Relaxed structures: amorphous SiO2/HfO2 with an oxide layer of 75% W and 25% Ti

Each slab has the added oxide between SiO2 below and HfO2 above. Learned potentials melted, quenched and relaxed it. DFT then relaxed only its middle, for up to 12 steps.

A slab (Hf24O118Si24Ti2W6), relaxed in r2SCAN:
174
Lattice="10.5 0 0 0 10.5 0 0 0 30" pbc="T T F"
O 7.251 0.693 5.172
O 0.292 7.362 5.202
O 4.544 0.043 5.255
O 1.915 9.595 5.327
O 9.718 9.804 5.287
O 3.735 7.748 5.397
O 5.562 2.706 5.645
O 0.119 4.393 5.62
Si 5.759 1.071 5.809
Si 0.486 8.895 5.772
Si 3.477 9.357 5.777
Si 8.717 0.44 5.903
O 9.642 1.796 5.902
O 4.323 5.068 5.902
Si 0.344 5.976 6.099
Si 3.5 6.407 6.359
Si 5.507 4.121 6.517
Si 10.071 3.192 6.614
O 6.832 5.11 6.649
O 1.92 6.02 6.576
O 9.479 6.137 7.028
O 5.866 0.78 7.405
O 8.721 3.647 7.379
O 0.529 8.757 7.406
O 3.595 9.379 7.406
O 8.28 10.356 7.375
Si 8.234 5.179 7.516
O 0.654 3.058 7.83
O 4.152 6.838 7.786
O 6.113 8.684 7.791
O 5.189 3.599 8.025
Si 6.819 10.139 8.058
Si 4.563 8.34 8.21
O 0.574 0.648 8.402
Si 0.458 9.596 8.778
O 7.934 5.733 8.976
Si 0.37 2.084 9.073
O 9.397 2.362 9.641
Si 5.4 3.442 9.619
O 9.63 9.24 9.646
O 1.707 9.169 9.729
O 6.831 10.365 9.689
O 4.38 8.426 9.793
O 6.829 2.744 9.997
O 10.272 5.474 9.987
O 1.475 2.129 10.233
O 4.096 2.613 10.182
O 5.298 4.825 10.422
Si 8.597 5.948 10.476
O 2.24 4.561 10.645
Si 8.304 2.969 10.665
Si 2.671 3.024 10.803
Si 0.989 5.533 11.011
O 7.113 6.609 11.073
O 8.417 4.47 11.219
O 1.673 6.971 11.214
Si 1.706 8.576 11.231
Si 9.472 8.819 11.214
O 9.342 7.225 11.329
Si 6.808 10.183 11.297
Si 4.468 8.292 11.389
Si 5.863 5.783 11.586
O 8.264 9.694 11.815
O 4.634 6.794 11.947
O 5.737 9.128 11.857
O 8.655 2.117 11.993
O 3.091 8.959 11.994
O 0.389 9.188 11.976
O 6.327 0.979 12.205
O 2.617 2.664 12.407
O 0.453 5.019 12.543
O 6.225 4.918 12.93
O 0.261 1.461 13.416
Si 9.21 2.035 13.484
W 2.039 1.742 13.887
O 3.873 1.028 13.958
Ti 6.351 1.124 13.989
W 10.088 5.614 14.064
O 8.142 1.052 14.234
O 8.313 5.871 14.197
O 0.339 7.231 14.202
O 9.254 3.413 14.335
O 6.097 2.849 14.604
W 6.705 4.618 14.732
O 1.912 0.03 14.866
O 5.63 10.075 14.919
O 2.044 2.92 15.085
O 9.469 9.286 15.269
O 5.474 5.525 15.446
W 3.874 10.252 15.395
O 0.204 4.97 15.589
Hf 0.978 8.621 15.649
O 3.14 8.638 15.761
O 7.724 4.35 16.271
Hf 9.554 3.523 16.653
O 3.954 0.784 16.799
O 7.725 0.652 16.88
O 0.053 1.829 16.882
O 0.793 7.16 16.881
W 8.842 9.754 16.886
O 0.266 9.68 17.311
O 7.871 8.381 17.422
O 10.136 4.723 18.238
O 8.63 2.775 18.363
O 5.192 5.166 18.485
Hf 0.703 1.004 18.556
O 2.291 2.34 18.59
O 5.71 2.45 18.604
O 2.796 7.576 18.559
Hf 0.775 6.399 18.672
O 2.414 10.341 18.68
O 5.72 10.434 18.709
O 5.697 7.552 18.826
O 9.139 10.44 18.841
Hf 4.028 1.253 18.931
O 2.504 5.204 18.938
Hf 7.364 1.277 18.982
O 9.323 7.198 19.011
Ti 7.548 6.871 19.075
W 4.114 6.452 19.228
Hf 9.27 3.834 20.019
O 0.299 2.505 20.083
Hf 5.742 3.834 20.08
Hf 2.064 3.638 20.162
O 7.521 5.325 20.153
O 0.759 7.861 20.204
Hf 2.38 9.059 20.185
Hf 5.777 9.177 20.219
Hf 9.5 8.968 20.252
O 3.971 2.79 20.403
O 7.553 8.042 20.447
O 7.462 2.764 20.507
O 0.478 5.086 20.63
O 4.087 7.873 20.617
O 0.581 10.342 20.591
O 4.049 10.489 20.648
O 7.412 0.026 20.677
O 4.242 5.364 20.73
O 2.285 4.078 22.298
O 5.784 4.076 22.296
O 9.282 4.078 22.299
O 2.286 9.328 22.295
O 5.783 9.325 22.297
O 9.282 9.328 22.294
O 2.285 1.355 22.491
O 5.783 1.351 22.491
O 9.283 1.354 22.49
O 2.283 6.603 22.489
O 5.783 6.6 22.491
O 9.283 6.602 22.49
Hf 0.533 0.24 22.778
Hf 4.033 0.237 22.782
Hf 7.533 0.237 22.781
Hf 0.532 5.488 22.782
Hf 4.032 5.487 22.779
Hf 7.532 5.487 22.782
Hf 2.285 2.823 23.882
Hf 5.784 2.822 23.88
Hf 9.284 2.823 23.881
Hf 2.284 8.073 23.878
Hf 5.784 8.071 23.88
Hf 9.284 8.073 23.878
O 0.533 9.366 24.247
O 0.534 1.675 24.306
O 4.034 1.673 24.308
O 7.534 1.673 24.307
O 0.533 4.116 24.254
O 4.034 4.114 24.253
O 7.531 4.114 24.254
O 0.534 6.926 24.305
O 4.032 6.922 24.304
O 7.534 6.923 24.306
O 4.033 9.364 24.254
O 7.534 9.364 24.253

A slab (Hf24O118Si24Ti2W6), relaxed in r2SCAN:
174
Lattice="10.5 0 0 0 10.5 0 0 0 30" pbc="T T F"
O 6.674 5.241 5.108
O 9.338 4.465 5.248
O 8.583 6.984 5.337
O 5.724 2.921 5.352
O 5.652 0.36 5.481
O 0.932 2.723 5.624
O 3.814 4.537 5.563
O 0.122 8.522 5.579
O 7.84 9.416 5.576
Si 8.158 5.497 5.737
O 5.369 8.294 5.728
O 1.144 0.239 5.822
Si 5.435 4.437 5.807
O 3.397 1.702 5.915
O 3.029 6.829 5.944
Si 9.041 8.372 5.994
Si 5.002 1.686 6.098
Si 6.322 9.556 6.142
Si 0.051 3.935 6.202
Si 1.845 1.586 6.325
O 1.177 5.092 6.424
Si 1.333 9.261 6.426
Si 2.759 5.348 6.526
O 2.973 9.179 6.469
Si 4.019 7.942 6.56
O 5.596 4.886 7.369
O 8.157 5.403 7.365
O 5.412 1.902 7.643
O 9.838 3.473 7.597
O 8.956 8.503 7.615
O 6.14 9.698 7.76
O 1.737 1.59 7.944
O 4.577 7.365 7.996
O 0.969 8.95 7.983
O 3.217 5.222 8.108
Si 8.679 4.283 8.415
Si 4.744 5.787 8.422
Si 9.995 9.21 8.628
O 9.903 0.354 8.677
O 7.448 3.324 8.873
Si 6.111 2.455 8.969
Si 0.781 1.174 9.191
Si 5.899 10.123 9.313
O 6.549 1.066 9.644
O 4.295 10.181 9.623
O 9.412 4.729 9.779
O 5.009 3.169 9.851
O 0.411 2.514 10.004
O 5.062 5.81 9.979
O 9.873 8.435 10.041
O 1.659 0.148 10.134
O 6.766 9.327 10.466
Si 3.191 0.319 10.67
Si 10.397 3.848 10.741
O 3.32 1.895 10.923
O 1.018 4.921 11.214
Si 4.633 2.804 11.45
O 8.241 6.737 11.407
Si 4.517 5.681 11.496
Si 9.36 7.914 11.474
O 6.377 3.326 11.771
O 3.122 6.547 11.758
O 7.888 1.063 11.876
Si 7.348 10.013 11.863
O 9.58 3.295 12.04
O 4.014 4.23 11.982
O 3.533 10.087 12.109
O 8.681 9.165 12.247
O 0.171 7.296 12.306
O 5.73 6.275 12.357
W 7.863 2.798 12.618
W 1.552 6.089 12.65
Si 7.312 6.267 12.662
O 4.904 1.756 12.759
O 6.113 9.926 12.925
Si 4.691 0.2 13.089
O 7.834 4.84 13.302
O 1.251 4.615 13.685
O 7.577 7.223 13.94
O 7.658 2.326 14.233
O 2.137 6.751 14.26
O 4.189 0.032 14.653
Hf 7.991 5.869 15.309
O 1.359 0.263 15.527
Ti 1.874 5.194 15.464
O 10.141 6.107 15.595
O 6.065 5.433 15.893
O 3.512 4.613 15.969
W 3.032 0.239 16.086
O 9.54 1.633 16.249
O 0.848 3.695 16.243
O 8.346 4.015 16.17
O 5.606 2.71 16.36
O 10.27 8.604 16.663
W 5.165 4.238 16.918
O 3.199 1.711 17.036
W 9.748 3.292 16.954
O 8.241 6.763 17.036
Hf 10.367 0.054 17.115
O 1.574 6.075 17.077
O 3.044 9.385 17.197
W 10.276 6.878 17.31
O 9.768 5.194 18.212
O 6.457 4.478 18.356
O 1.113 0.712 18.455
O 4.016 4.041 18.584
O 9.616 2.799 18.672
O 9.161 10.446 18.668
O 6.351 0.085 18.754
O 1.137 7.5 18.755
O 6.561 7.527 18.933
O 1.519 3.948 19.015
O 3.687 7.484 18.972
O 9.183 7.586 18.986
Hf 7.768 5.895 19.088
Hf 2.553 2.194 19.156
Hf 2.409 5.776 19.193
O 3.56 0.315 19.291
Ti 2.717 9.142 19.344
Hf 7.591 9.225 19.347
Hf 5.308 0.555 20.381
Hf 10.253 0.612 20.377
Hf 5.28 3.942 20.377
Hf 10.394 3.888 20.38
O 1.142 9.358 20.424
O 6.283 2.288 20.452
Hf 5.144 7.412 20.452
Hf 0.004 7.631 20.507
O 1.127 2.103 20.609
O 6.34 5.688 20.624
O 1.027 5.809 20.644
O 8.973 5.525 20.749
O 3.777 2.381 20.76
O 3.76 5.652 20.79
O 3.718 8.993 20.901
O 6.285 9.202 20.879
O 9.054 9.252 20.919
O 9.128 2.19 20.96
O 4.927 0.431 22.526
O 10.179 0.439 22.531
O 4.921 3.934 22.521
O 10.173 3.948 22.527
O 4.929 7.429 22.529
O 10.181 7.453 22.538
O 2.398 0.437 22.723
O 7.648 0.438 22.727
O 2.392 3.937 22.714
O 7.645 3.943 22.721
O 2.399 7.44 22.726
O 7.651 7.442 22.733
Hf 3.508 2.188 23.003
Hf 8.758 2.192 23.008
Hf 3.512 5.686 23.004
Hf 8.763 5.692 23.017
Hf 3.514 9.188 23.009
Hf 8.767 9.192 23.021
Hf 0.925 0.441 24.116
Hf 6.174 0.435 24.114
Hf 0.924 3.941 24.111
Hf 6.17 3.936 24.109
Hf 0.93 7.442 24.121
Hf 6.175 7.435 24.117
O 2.068 2.191 24.533
O 4.873 2.187 24.48
O 7.315 2.188 24.532
O 10.124 2.199 24.482
O 2.074 5.686 24.532
O 4.877 5.68 24.483
O 7.32 5.685 24.542
O 10.132 5.696 24.491
O 2.074 9.192 24.538
O 4.878 9.184 24.487
O 7.32 9.189 24.544
O 10.13 9.2 24.502

A slab (Hf24O118Si24Ti2W6), relaxed in r2SCAN:
174
Lattice="10.5 0 0 0 10.5 0 0 0 30" pbc="T T F"
O 9.456 5.36 5.128
O 6.75 5.894 5.149
O 4.896 7.964 5.123
O 4.37 0.25 5.424
O 0.571 7.324 5.424
O 1.628 4.806 5.51
O 2.514 9.02 5.525
O 4.18 5.397 5.581
Si 5.356 6.507 5.742
Si 4.083 9.208 5.848
O 6.089 2.103 5.89
O 3.513 2.834 5.869
Si 0.357 5.767 5.863
O 0.042 10.028 5.878
Si 8.049 5.33 5.954
Si 1.043 8.726 6.084
Si 4.574 1.642 6.242
Si 3.06 4.377 6.182
O 7.927 3.803 6.463
O 8.487 1.21 6.659
Si 7.349 2.369 6.871
Si 9.803 0.37 7.082
O 8.207 6.273 7.275
O 5.62 6.753 7.325
O 4.476 9.098 7.429
O 0.142 5.611 7.484
O 1.114 8.47 7.677
O 4.504 1.344 7.846
O 0.369 1.413 7.786
O 2.906 4.525 7.806
O 9.441 9.755 8.21
Si 4.758 7.742 8.262
O 6.78 2.412 8.407
Si 9.351 6.058 8.389
O 3.315 7.041 8.429
Si 0.017 8.71 8.834
Si 2.882 5.605 9.004
Si 5.489 1.763 9.123
O 9.671 7.393 9.2
Si 0.297 1.692 9.411
O 0.17 3.286 9.539
O 8.78 5.023 9.463
O 5.438 7.933 9.703
O 1.508 5.848 9.836
O 5.661 0.371 9.929
O 9.421 1.005 9.958
O 3.945 5.113 10.118
O 0.672 9.159 10.211
O 5.341 2.844 10.365
Si 9.57 4.052 10.452
O 1.413 1.28 10.577
O 8.511 3.045 11.11
Si 5.593 7.839 11.31
Si 8.772 1.467 11.371
Si 1.15 5.816 11.425
Si 5.909 0.251 11.536
O 10.4 4.834 11.586
Si 3.888 5.345 11.72
O 7.082 7.406 11.711
Si 0.314 8.717 11.738
O 7.49 0.594 11.766
Si 5.501 2.906 12.011
O 4.546 6.798 11.985
O 0.952 7.279 12.041
O 5.376 9.305 11.971
Si 1.029 0.934 12.142
O 9.247 8.607 12.055
O 2.384 5.249 12.272
O 5.095 1.367 12.399
O 9.988 1.368 12.446
O 4.561 4.124 12.498
O 1.136 9.866 12.548
O 6.809 3.294 12.886
O 8.657 5.708 13.1
O 1.98 1.702 13.238
W 8.194 7.452 13.276
Hf 7.23 4.72 14.203
O 7.451 9.104 14.191
O 6.768 6.671 14.316
O 9.599 7.733 14.435
W 1.794 1.653 15.111
O 5.604 4.2 15.428
O 0.321 0.889 15.47
O 4.928 9.327 15.685
O 1.777 3.282 15.813
O 8.299 4.387 15.838
W 6.721 9.454 15.827
Hf 0.394 7.632 15.916
O 3.049 0.769 16.024
O 2.052 8.631 16.112
O 7.051 0.579 16.229
O 0.825 5.778 16.197
O 3.795 5.731 16.66
W 5.198 4.65 17.097
Hf 3.483 9.461 17.051
Hf 2.068 4.782 17.276
O 7.018 8.45 17.276
O 9.709 2.953 17.505
O 6.616 5.799 17.529
O 9.946 8.127 17.456
O 3.892 3.405 17.695
W 8.43 4.169 17.674
O 6.622 3.314 17.829
O 9.263 5.594 18.342
O 4.322 8.016 18.419
O 3.585 0.095 18.695
O 1.488 3.5 18.805
O 1.788 6.078 18.907
Hf 6.41 7.4 19.039
O 1.248 0.997 19.117
O 4.785 5.516 19.062
O 8.307 0.872 19.174
Hf 3.067 2.098 19.188
O 1.55 8.547 19.163
Hf 10.156 7.414 19.314
O 5.131 1.694 19.402
Hf 10.136 2.243 19.524
O 8.32 3.423 19.535
Ti 6.921 2.156 19.565
Ti 3.017 7.557 19.663
O 8.225 7.905 19.681
O 6.24 9.198 20.04
O 3.396 3.765 20.604
Hf 1.397 4.847 20.633
O 10.144 9.02 20.633
Hf 8.301 9.927 20.61
Hf 1.386 10.106 20.591
Hf 4.803 10.458 20.564
O 6.114 3.634 20.716
W 4.921 4.9 20.764
O 0.073 3.481 20.922
O 6.158 6.407 20.935
O 3.282 8.98 20.855
O 0.037 6.295 20.974
O 10.076 0.891 21.09
O 6.72 0.956 21.129
O 3.042 1.104 21.065
O 3.223 6.256 21.096
O 1.396 5.088 22.736
O 4.903 5.089 22.738
O 8.397 5.085 22.74
O 1.396 10.338 22.736
O 4.906 10.338 22.737
O 8.397 10.336 22.74
O 1.396 2.361 22.929
O 4.898 2.363 22.93
O 8.395 2.361 22.936
O 1.398 7.612 22.928
O 4.9 7.613 22.932
O 8.399 7.612 22.934
Hf 3.148 1.249 23.22
Hf 6.647 1.245 23.225
Hf 10.146 1.246 23.223
Hf 3.149 6.499 23.22
Hf 6.649 6.496 23.224
Hf 10.147 6.497 23.221
Hf 1.397 3.833 24.318
Hf 4.898 3.832 24.32
Hf 8.397 3.832 24.323
Hf 1.4 9.082 24.318
Hf 4.902 9.082 24.32
Hf 8.4 9.081 24.323
O 3.146 2.685 24.744
O 10.148 2.684 24.747
O 3.147 5.125 24.69
O 6.647 5.122 24.697
O 10.146 5.124 24.694
O 3.149 7.935 24.745
O 6.649 7.931 24.749
O 10.151 7.934 24.746
O 3.149 10.375 24.688
O 6.648 10.372 24.699
O 10.148 10.374 24.695
O 6.645 2.682 24.75

A slab (Hf24O118Si24Ti2W6), relaxed in r2SCAN:
174
Lattice="10.5 0 0 0 10.5 0 0 0 30" pbc="T T F"
O 3.771 7.743 5.143
O 9.585 5.311 5.247
O 9.933 0.17 5.422
O 9.465 2.635 5.37
O 1.26 6.575 5.42
O 5.697 9.625 5.424
O 1.648 9.165 5.521
O 7.476 1.032 5.784
Si 2.315 7.725 5.84
O 9.752 8.157 5.8
O 6.062 6.858 5.915
Si 5.131 8.196 5.93
Si 10.224 6.617 5.985
Si 9.016 1.282 6.138
O 4.958 1.707 6.121
Si 0.182 9.459 6.137
Si 6.038 0.501 6.247
Si 9.757 3.975 6.175
O 5.662 4.224 6.489
O 0.708 3.971 6.892
Si 4.71 3.021 7.059
O 3.136 3.356 7.087
Si 5.891 5.716 7.089
O 8.655 4.036 7.364
O 2.402 7.455 7.45
O 4.741 8.423 7.501
O 9.818 6.382 7.557
O 0.458 9.829 7.713
O 6.136 0.165 7.807
O 9.345 1.273 7.758
Si 1.774 3.389 7.957
O 4.539 5.926 7.98
O 7.151 5.95 8.078
Si 8.667 5.42 8.198
Si 3.788 7.325 8.257
O 1.317 1.88 8.388
Si 0.189 0.711 8.547
O 5.104 2.772 8.603
Si 5.912 0.069 9.395
O 1.984 4.171 9.377
O 4.328 10.287 9.554
O 9.025 5.109 9.745
O 3.727 7.69 9.819
O 1.932 9.535 9.972
O 10.292 0.399 10.075
O 6.339 1.427 10.217
Si 5.272 2.637 10.165
Si 3.456 9.2 10.345
O 6.631 9.451 10.324
O 3.874 2.146 10.845
O 5.731 4.029 10.855
Si 2.001 4.522 10.984
Si 0.912 10.207 11.016
O 0.717 5.468 11.212
Si 9.597 5.613 11.168
O 9.205 7.189 11.26
O 3.43 5.186 11.4
O 1.665 0.823 11.857
O 3.665 9.341 11.937
Si 6.85 9.586 11.943
O 1.916 3.274 12.046
O 0.423 9.057 12.008
Si 2.818 1.917 12.057
Si 4.819 4.658 12.063
O 8.447 9.611 12.148
Si 9.49 8.404 12.279
O 8.984 4.815 12.449
O 6.43 8.167 12.588
O 6.039 0.226 12.767
O 5.532 5.839 12.87
O 4.718 3.432 13.126
O 7.367 2.526 13.23
O 3.646 1.216 13.316
Ti 5.686 1.93 13.636
Si 5.646 7.242 13.614
O 9.546 7.697 13.757
W 3.713 9.721 13.812
Ti 8.404 3.845 13.92
O 1.545 6.326 13.912
O 4.226 7.904 14.009
O 2.155 9.608 14.442
O 9.537 10.307 14.452
W 0.169 6.708 14.828
O 7.173 4.55 14.95
O 6.463 7.181 15.035
O 9.362 2.624 15.183
O 9.88 5.135 15.247
O 4.822 10.232 15.175
O 5.779 2.208 15.463
W 9.122 0.863 15.718
O 7.469 0.548 16.34
O 1.418 3.416 16.329
O 0.806 7.494 16.319
O 4.123 4.266 16.367
O 8.742 7.696 16.355
O 3.433 1.332 16.563
Hf 6.266 3.897 16.646
W 7.015 7.486 16.784
Hf 5.442 0.638 16.911
O 10.264 0.603 17.048
W 3.017 3.008 16.978
O 6.172 8.978 17.117
Hf 9.972 3.9 17.152
O 8.046 3.632 17.412
O 6.093 5.904 17.364
Hf 10.133 7.531 18.039
O 5.369 2.53 18.068
O 10.155 5.578 18.084
O 0.064 2.755 18.663
O 7.707 7.277 18.66
O 9.307 9.238 18.717
O 4.689 10.455 18.736
O 2.854 3.123 18.754
O 1.407 7.89 18.963
Hf 9.893 0.687 19.174
O 8.064 1.431 19.214
O 4.633 7.746 19.366
Hf 2.541 6.227 19.625
Hf 6.125 6.154 19.553
O 1.292 0.522 19.788
O 4.314 5.112 19.76
O 6.779 4.337 19.907
Hf 4.752 3.109 20.158
O 1.438 4.798 20.222
W 4.755 9.376 20.168
Hf 1.309 2.84 20.396
Hf 8.003 2.857 20.492
Hf 8.355 8.59 20.579
Hf 1.174 9.13 20.705
O 6.433 9.713 20.68
O 9.969 7.465 20.856
O 3.21 9.806 20.938
O 6.27 2.063 21.026
O 3.159 2.244 21.018
O 9.932 2.216 21.014
O 9.788 10.027 20.972
O 6.787 7.132 21.067
O 2.663 7.285 21.13
O 1.217 3.279 22.675
O 4.723 3.279 22.668
O 8.221 3.28 22.671
O 1.222 8.53 22.685
O 4.724 8.531 22.685
O 8.225 8.533 22.686
O 1.221 0.753 22.872
O 4.722 0.751 22.871
O 8.222 0.752 22.879
O 1.223 6.004 22.872
O 4.723 6.005 22.868
O 8.222 6.007 22.873
Hf 2.972 1.869 23.155
Hf 6.471 1.867 23.157
Hf 9.971 1.87 23.16
Hf 2.973 7.121 23.166
Hf 6.472 7.122 23.165
Hf 9.973 7.123 23.167
Hf 1.222 4.533 24.259
Hf 4.722 4.532 24.253
Hf 8.22 4.531 24.257
Hf 1.222 9.787 24.267
Hf 4.721 9.786 24.268
Hf 8.222 9.784 24.271
O 2.973 3.24 24.624
O 6.471 3.238 24.626
O 9.968 3.24 24.632
O 2.972 8.492 24.639
O 6.473 8.49 24.641
O 9.975 8.492 24.642
O 2.972 0.436 24.689
O 6.468 0.433 24.692
O 9.973 0.435 24.693
O 2.973 5.68 24.686
O 6.47 5.679 24.686
O 9.972 5.68 24.687

A slab (Hf24O118Si24Ti2W6), relaxed in r2SCAN:
174
Lattice="10.5 0 0 0 10.5 0 0 0 30" pbc="T T F"
O 0.125 0.099 5.029
O 0.422 7.996 5.087
O 2.744 9.601 5.236
O 8.546 9.056 5.333
O 8.246 1.367 5.454
Si 1.164 9.407 5.495
O 7.656 3.997 5.638
O 8.871 6.288 5.596
Si 9.131 0.048 5.736
Si 9.46 7.758 5.817
O 4.395 0.877 6.186
O 6.388 6.367 6.173
O 4.925 8.612 6.251
Si 7.792 2.586 6.443
Si 7.702 5.45 6.372
Si 3.871 9.848 6.421
O 3.899 6.18 6.894
Si 5.206 7.167 6.934
O 3.931 3.467 6.997
O 6.352 2.299 7.097
O 1.158 9.436 7.107
Si 4.771 2.083 7.229
O 9.299 10.493 7.365
O 9.624 7.905 7.452
O 8.867 2.793 7.654
Si 3.706 4.853 7.829
Si 10.282 9.322 7.913
O 7.91 5.144 7.978
O 3.472 9.816 8.009
O 2.251 5.004 8.528
O 5.641 7.363 8.499
O 4.45 1.598 8.742
Si 8.786 3.986 8.765
O 4.837 4.932 9.015
O 10.227 4.594 9.084
Si 3.931 0.183 9.321
O 10.304 9.335 9.531
Si 1.177 4.826 9.702
Si 5.159 6.381 9.697
O 7.948 3.431 10.017
O 3.765 7.038 10.187
O 5.167 10.075 10.195
O 2.685 0.464 10.332
O 1.337 6.165 10.633
O 1.544 3.573 10.661
O 9.398 7.154 10.815
Si 9.486 8.771 10.817
O 7.945 9.293 10.883
O 6.106 6.269 10.994
Si 2.767 6.507 11.328
Si 8.132 3.608 11.608
Ti 6.295 9.665 11.56
O 9.33 4.68 11.755
Si 2.594 0.856 11.912
O 3.312 5.073 11.924
Si 2.371 3.737 12.054
Si 9.302 6.248 12.14
O 3.175 2.347 12.221
O 10.303 9.114 12.173
O 8.562 2.219 12.266
O 6.815 4.192 12.353
O 2.72 7.669 12.435
O 1.079 0.821 12.481
Si 6.481 5.791 12.517
O 5.304 8.482 12.56
O 3.477 10.264 12.702
O 6.758 0.417 12.789
O 7.882 6.558 12.872
Si 3.782 8.717 13.091
O 0.024 6.391 13.189
O 1.347 4.039 13.273
Si 0.196 10.217 13.289
Si 8.038 1.2 13.398
O 9.296 0.306 13.837
O 5.513 5.995 13.79
W 0.478 5.147 14.543
O 1.06 9.667 14.557
O 7.567 2.012 14.72
O 3.497 8.601 14.678
O 9.663 4.157 14.96
O 2.832 1.018 15.519
O 6.098 8.107 15.493
Ti 5.85 6.299 15.608
O 1.917 4.764 15.678
O 7.132 4.957 15.738
O 0.2 6.631 15.685
W 2.534 9.876 15.777
W 6.936 3.157 16.023
O 5.266 2.879 16.136
O 4.335 5.55 16.413
O 9.557 8.876 16.765
O 4.263 9.608 16.803
W 5.821 8.808 17.244
W 2.858 4.995 17.296
W 10.251 7.436 17.332
O 1.725 9.633 17.37
O 7.088 9.992 17.468
O 7.586 2.814 17.604
O 6.255 6.937 17.596
O 2.518 3.301 17.722
O 1.737 6.419 17.657
O 8.909 6.428 17.79
O 3.47 5.242 19.119
O 0.339 7.94 19.102
O 5.461 8.808 19.084
O 0.663 1.216 19.314
O 6.031 4.595 19.305
O 5.929 1.275 19.429
Hf 7.303 6.245 19.411
O 3.164 1.142 19.45
O 8.44 1.172 19.527
O 8.536 4.588 19.502
O 2.953 8.234 19.548
O 0.916 4.68 19.561
O 8.08 8.245 19.565
Hf 1.912 10.033 19.567
Hf 1.831 2.802 19.691
Hf 7.195 2.916 19.769
Hf 7.131 10.1 19.756
Hf 1.85 6.519 19.863
O 5.713 6.63 20.764
Hf 9.831 1.147 20.939
Hf 4.571 1.247 20.925
Hf 4.673 4.793 20.858
Hf 9.598 8.173 20.939
Hf 4.487 8.3 20.919
O 0.427 9.806 20.939
Hf 9.873 4.666 20.986
O 0.448 2.87 21.218
O 5.705 3.024 21.232
O 3.191 3.107 21.202
O 0.409 6.543 21.249
O 5.712 9.97 21.247
O 8.399 6.396 21.322
O 8.443 2.932 21.424
O 3.218 6.423 21.405
O 3.144 10.004 21.362
O 8.435 9.964 21.425
O 4.317 1.218 23.044
O 4.317 4.725 23.049
O 4.317 8.218 23.046
O 9.569 1.22 23.056
O 9.569 4.722 23.057
O 9.57 8.216 23.056
O 1.79 1.218 23.242
O 7.042 1.219 23.246
O 1.788 4.722 23.236
O 7.043 4.72 23.246
O 1.787 8.216 23.242
O 7.041 8.22 23.248
Hf 2.906 2.971 23.524
Hf 8.159 2.969 23.536
Hf 2.908 6.47 23.529
Hf 8.159 6.471 23.54
Hf 2.905 9.967 23.526
Hf 8.157 9.97 23.538
Hf 0.325 1.218 24.637
Hf 5.567 1.218 24.63
Hf 0.325 4.719 24.637
Hf 5.571 4.72 24.634
Hf 0.323 8.217 24.64
Hf 5.567 8.219 24.634
O 4.274 2.97 24.998
O 9.529 2.969 25.011
O 4.273 6.478 25.007
O 9.527 6.475 25.016
O 4.274 9.971 24.999
O 9.53 9.971 25.009
O 1.472 2.972 25.053
O 6.716 2.969 25.058
O 1.471 6.465 25.06
O 6.715 6.468 25.062
O 1.472 9.966 25.059
O 6.716 9.97 25.062
